Relaxed crystal structures

LiSb3O4Cl2 (Amm2), relaxed in r2SCAN+rVV10:
{"group": "Amm2", "cell": {"a": 5.275, "b": 5.287, "c": 11.611}, "sites": [["Li", "2a", 0, 0, 0], ["Sb", "2a", 0, 0, 0.3362], ["Sb", "2b", 0.5, 0, 0.5257], ["Sb", "2b", 0.5, 0, 0.8384], ["O", "8f", 0.2552, 0.2437, 0.429], ["Cl", "2a", 0, 0, 0.6825], ["Cl", "2b", 0.5, 0, 0.1721]]}

LiBi3O4Cl2 (Amm2), relaxed in r2SCAN+rVV10:
{"group": "Amm2", "cell": {"a": 5.431, "b": 5.438, "c": 11.965}, "sites": [["Li", "2a", 0, 0, 0], ["Bi", "2a", 0, 0, 0.3504], ["Bi", "2b", 0.5, 0, 0.5448], ["Bi", "2b", 0.5, 0, 0.8541], ["O", "8f", 0.2521, 0.2467, 0.4477], ["Cl", "2a", 0, 0, 0.7063], ["Cl", "2b", 0.5, 0, 0.1979]]}

NaBi3O4Cl2 (Amm2), relaxed in r2SCAN+rVV10:
{"group": "Amm2", "cell": {"a": 5.48, "b": 5.49, "c": 12.035}, "sites": [["Na", "2a", 0, 0, 0], ["Bi", "2a", 0, 0, 0.3043], ["Bi", "2b", 0.5, 0, 0.4923], ["Bi", "2b", 0.5, 0, 0.8053], ["O", "8f", 0.2566, 0.2424, 0.3957], ["Cl", "2a", 0, 0, 0.6489], ["Cl", "2b", 0.5, 0, 0.1403]]}

NaAs3O4Cl2 (P1), relaxed in r2SCAN+rVV10:
{"group": "P1", "cell": {"a": 5.384, "b": 5.026, "c": 6.365, "alpha": 90.87, "beta": 104.83, "gamma": 88.64}, "sites": [["Na", "1a", 0.832, 0.921, 0.313], ["As", "1a", 1.0185, 0.9763, 0.8595], ["As", "1a", 0.5206, 0.3485, 0.8653], ["As", "1a", 0.3067, 0.5347, 0.2396], ["O", "1a", 0.3093, 0.1498, -0.0135], ["O", "1a", 0.81, 0.1636, -0.0046], ["O", "1a", 0.0537, 0.7233, 0.0718], ["O", "1a", 0.5361, 0.5908, 0.0807], ["Cl", "1a", 0.4206, 0.8993, 0.4856], ["Cl", "1a", 0.9205, 0.4111, 0.5371]]}

KAs3O4Cl2 (P1), relaxed in r2SCAN+rVV10:
{"group": "P1", "cell": {"a": 5.405, "b": 5.262, "c": 6.71, "alpha": 92.06, "beta": 106.88, "gamma": 86.92}, "sites": [["K", "1a", 0.85, 0.925, 0.345], ["As", "1a", 0.0618, 0.9626, 0.8806], ["As", "1a", 0.5556, 0.3144, 0.9015], ["As", "1a", 0.3164, 0.511, 0.2456], ["O", "1a", 0.3742, 0.0897, 1.0063], ["O", "1a", 0.8704, 0.1602, 1.0157], ["O", "1a", 0.0912, 0.7139, 0.0768], ["O", "1a", 0.5743, 0.526, 0.1258], ["Cl", "1a", 0.4329, 0.8268, 0.5149], ["Cl", "1a", 0.9761, 0.3966, 0.6093]]}

LiAs3O4Cl2 (P1), relaxed in r2SCAN+rVV10:
{"group": "P1", "cell": {"a": 5.426, "b": 5.017, "c": 6.05, "alpha": 88.43, "beta": 100.95, "gamma": 87.87}, "sites": [["Li", "1a", 0.81, 0.93, 0.265], ["As", "1a", 0.061, 1.0812, 0.8933], ["As", "1a", 0.5518, 0.4404, 0.8885], ["As", "1a", 0.3463, 0.6375, 0.295], ["O", "1a", 0.3261, 0.2652, 1.0249], ["O", "1a", 0.8228, 0.2374, 1.0318], ["O", "1a", 0.0936, 0.8268, 0.1303], ["O", "1a", 0.5626, 0.6916, 0.0977], ["Cl", "1a", 0.496, 1.0032, 0.5108], ["Cl", "1a", 0.9659, 0.5298, 0.5748]]}

LiAs3O4Cl2 (Pc), relaxed in r2SCAN+rVV10:
{"group": "Pc", "cell": {"a": 5.403, "b": 4.952, "c": 12.357, "beta": 101.71}, "sites": [["Li", "2a", 0.81, 0.4359, 0.1325], ["As", "2a", 0.0424, 0.5606, 0.9429], ["As", "2a", 0.5489, 0.9319, 0.9445], ["As", "2a", 0.3322, 0.1332, 0.1421], ["O", "2a", 0.3188, 0.7483, 0.0062], ["O", "2a", 0.8175, 0.7307, 0.0134], ["O", "2a", 0.0806, 0.3152, 0.0614], ["O", "2a", 0.5568, 0.1867, 0.0501], ["Cl", "2a", 0.4874, 0.5102, 0.2514], ["Cl", "2a", 0.9578, 0.0275, 0.2832]]}

LiAs3O4Br2 (Pc), relaxed in r2SCAN+rVV10:
{"group": "Pc", "cell": {"a": 5.421, "b": 5.088, "c": 12.83, "beta": 101.92}, "sites": [["Li", "2a", 0.805, 0.4386, 0.124], ["As", "2a", 0.0497, 0.5673, 0.9491], ["As", "2a", 0.5549, 0.9262, 0.9525], ["As", "2a", 0.3288, 0.1351, 0.1401], ["O", "2a", 0.3319, 0.7381, 0.0123], ["O", "2a", 0.8271, 0.7323, 0.0191], ["O", "2a", 0.0823, 0.3169, 0.0607], ["O", "2a", 0.5592, 0.1782, 0.0535], ["Br", "2a", 0.4897, 0.5162, 0.2574], ["Br", "2a", 0.9708, 0.0071, 0.2918]]}

LiAs3O4Cl2 (Cc), relaxed in r2SCAN+rVV10:
{"group": "Cc", "cell": {"a": 12.198, "b": 9.855, "c": 5.434, "beta": 101.36}, "sites": [["Li", "4a", 0.1325, 0.3406, 0.81], ["As", "4a", 0.9457, 0.4116, 0.055], ["As", "4a", 0.9436, 0.095, 0.5411], ["As", "4a", 0.1452, 0.1887, 0.3307], ["O", "4a", 0.0095, 0.0017, 0.3144], ["O", "4a", 0.0154, 0.4888, 0.8193], ["O", "4a", 0.0621, 0.2821, 0.0853], ["O", "4a", 0.0531, 0.2181, 0.5563], ["Cl", "4a", 0.2538, 0.3809, 0.4902], ["Cl", "4a", 0.2896, 0.1375, 0.954]]}

LiAs3O4Cl2 (Cc), relaxed in r2SCAN+rVV10:
{"group": "Cc", "cell": {"a": 7.627, "b": 7.232, "c": 12.167, "beta": 99.39}, "sites": [["Li", "4a", 0.616, 0.1062, 0.128], ["As", "4a", 0.314, 0.7535, 0.9616], ["As", "4a", 0.7344, 0.8129, 0.9599], ["As", "4a", 0.2307, 0.0513, 0.1619], ["O", "4a", 0.5377, 0.7973, 0.0293], ["O", "4a", 0.7876, 0.0333, 0.029], ["O", "4a", 0.2071, 0.845, 0.0872], ["O", "4a", 0.3592, 0.1686, 0.0678], ["Cl", "4a", 0.4889, 0.9521, 0.2785], ["Cl", "4a", 0.452, 0.439, 0.3107]]}

LiAs3O4Cl2 (P1), relaxed in r2SCAN+rVV10:
{"group": "P1", "cell": {"a": 5.442, "b": 9.663, "c": 6.717, "alpha": 110.67, "beta": 76.84, "gamma": 90.23}, "sites": [["Li", "1a", 0.683, 0.409, 0.263], ["Li", "1a", 0.1717, 0.7317, 0.2649], ["As", "1a", 0.1074, 0.3867, 0.8876], ["As", "1a", 0.61, 0.5775, 0.8957], ["As", "1a", 0.5927, 0.069, 0.8697], ["As", "1a", 0.0933, 0.8787, 0.8714], ["As", "1a", 0.1965, 0.2628, 0.2752], ["As", "1a", 0.6917, 0.8909, 0.284], ["O", "1a", 0.3012, 0.0067, 0.0031], ["O", "1a", 0.7959, -0.0011, -0.0006], ["O", "1a", 0.8061, 0.5015, 0.0229], ["O", "1a", 0.3037, 0.5265, 0.0142], ["O", "1a", 0.0274, 0.3145, 0.1106], ["O", "1a", 0.5157, 0.7559, 0.1352], ["O", "1a", 0.5073, 0.2483, 0.0912], ["O", "1a", -0.0028, 0.8128, 0.1043], ["Cl", "1a", 0.2367, 0.5127, 0.4854], ["Cl", "1a", 0.7303, 0.7474, 0.5065], ["Cl", "1a", 0.6721, 0.2963, 0.5582], ["Cl", "1a", 0.1603, 1.0125, 0.5668]]}

LiAs3O4Cl2 (P1), relaxed in r2SCAN+rVV10:
{"group": "P1", "cell": {"a": 5.411, "b": 4.948, "c": 6.632, "alpha": 110.4, "beta": 77.22, "gamma": 89.13}, "sites": [["Li", "1a", 0.686, 0.07, 0.262], ["As", "1a", 0.1094, 0.0214, 0.8837], ["As", "1a", 0.6192, 0.3875, 0.8734], ["As", "1a", 0.2086, 0.7787, 0.2751], ["O", "1a", 0.3123, 0.2888, -0.0002], ["O", "1a", 0.813, 0.2613, 0.0216], ["O", "1a", 0.0339, 0.8868, 0.1115], ["O", "1a", 0.5184, 0.7491, 0.0948], ["Cl", "1a", 0.2406, 0.2677, 0.4927], ["Cl", "1a", 0.6773, 0.8158, 0.5589]]}

LiAs3O4Cl2 (P1), relaxed in r2SCAN:
{"group": "P1", "cell": {"a": 5.476, "b": 9.784, "c": 6.839, "alpha": 110.53, "beta": 76.57, "gamma": 90.32}, "sites": [["Li", "1a", 0.683, 0.409, 0.261], ["Li", "1a", 0.1714, 0.7401, 0.2619], ["As", "1a", 0.1076, 0.3941, 0.8932], ["As", "1a", 0.6107, 0.5826, 0.9013], ["As", "1a", 0.5889, 0.0735, 0.8746], ["As", "1a", 0.0887, 0.8861, 0.8749], ["As", "1a", 0.1946, 0.27, 0.2747], ["As", "1a", 0.6907, 0.8924, 0.2845], ["O", "1a", 0.298, 0.0108, 0.0023], ["O", "1a", 0.7921, 0.0036, -0.0006], ["O", "1a", 0.8053, 0.5053, 0.0243], ["O", "1a", 0.3029, 0.533, 0.0153], ["O", "1a", 0.0292, 0.3224, 0.1124], ["O", "1a", 0.5174, 0.7581, 0.1384], ["O", "1a", 0.5057, 0.2505, 0.0931], ["O", "1a", -0.0047, 0.8205, 0.106], ["Cl", "1a", 0.2417, 0.5132, 0.4786], ["Cl", "1a", 0.7355, 0.7527, 0.5014], ["Cl", "1a", 0.6749, 0.3073, 0.5621], ["Cl", "1a", 0.161, 0.015, 0.5711]]}

NaAs3O4Cl2 (P1), relaxed in r2SCAN+rVV10:
{"group": "P1", "cell": {"a": 5.408, "b": 9.892, "c": 6.736, "alpha": 111.2, "beta": 80.46, "gamma": 89.98}, "sites": [["Na", "1a", 0.68, 0.445, 0.325], ["Na", "1a", 0.1714, 0.7153, 0.3243], ["As", "1a", 0.1017, 0.3758, 0.8824], ["As", "1a", 0.6017, 0.5586, 0.8836], ["As", "1a", 0.5776, 0.0659, 0.8784], ["As", "1a", 0.0808, 0.8739, 0.8863], ["As", "1a", 0.1909, 0.2421, 0.2591], ["As", "1a", 0.6792, 0.8866, 0.2588], ["O", "1a", 0.2951, 0.0028, 0.015], ["O", "1a", 0.7871, -0.0078, 0.0075], ["O", "1a", 0.8259, 0.5045, 0.0169], ["O", "1a", 0.3208, 0.5031, 0.0153], ["O", "1a", 0.0255, 0.297, 0.0923], ["O", "1a", 0.5228, 0.7446, 0.0937], ["O", "1a", 0.4989, 0.2379, 0.1036], ["O", "1a", -0.0082, 0.8202, 0.1242], ["Cl", "1a", 0.1828, 0.4998, 0.5044], ["Cl", "1a", 0.6696, 0.7514, 0.5185], ["Cl", "1a", 0.654, 0.2714, 0.5721], ["Cl", "1a", 0.1351, 0.0094, 0.5965]]}

LiAs3O4Cl2 (Pc), relaxed in r2SCAN+rVV10:
{"group": "Pc", "cell": {"a": 9.645, "b": 5.446, "c": 13.096, "beta": 111.13}, "sites": [["Li", "2a", 0.409, 0.0581, 0.1315], ["Li", "2a", 0.7327, 0.5515, 0.1344], ["As", "2a", 0.3875, 0.3801, 0.9447], ["As", "2a", 0.5789, 0.8839, 0.9488], ["As", "2a", 0.0691, 0.8589, 0.9356], ["As", "2a", 0.8783, 0.3615, 0.9371], ["As", "2a", 0.2629, 0.5755, 0.1383], ["As", "2a", 0.8919, 0.0752, 0.1432], ["O", "2a", 0.0058, 0.607, 0.0023], ["O", "2a", 0.9991, 0.0996, 1.0003], ["O", "2a", 0.5021, 0.1164, 0.0119], ["O", "2a", 0.5273, 0.6114, 0.0079], ["O", "2a", 0.3146, 0.3604, 0.0559], ["O", "2a", 0.7567, 0.8584, 0.0691], ["O", "2a", 0.2484, 0.8339, 0.0464], ["O", "2a", 0.8137, 0.3317, 0.0542], ["Cl", "2a", 0.513, 0.6726, 0.243], ["Cl", "2a", 0.7485, 0.1763, 0.2547], ["Cl", "2a", 0.2978, 0.1296, 0.2798], ["Cl", "2a", 0.0124, 0.6264, 0.2845]]}

LiAs3O4Cl2 (P21), relaxed in r2SCAN+rVV10:
{"group": "P2_1", "cell": {"a": 10.918, "b": 4.893, "c": 6.19, "beta": 100.94}, "sites": [["Li", "2a", 0.3205, 0.667, 0.2189], ["As", "2a", 0.0782, 0.3346, 0.2333], ["As", "2a", 0.18, 0.1771, 0.8253], ["As", "2a", 0.4314, 0.8346, 0.8287], ["O", "2a", 0.0592, -0.0147, 0.9298], ["O", "2a", 0.1771, 0.4262, 1.0425], ["O", "2a", 0.3047, 0.9695, 0.9618], ["O", "2a", 0.4539, 0.5807, 1.0566], ["Cl", "2a", 0.3621, 0.2458, 0.4673], ["Cl", "2a", 0.1324, 0.7246, 0.4416]]}
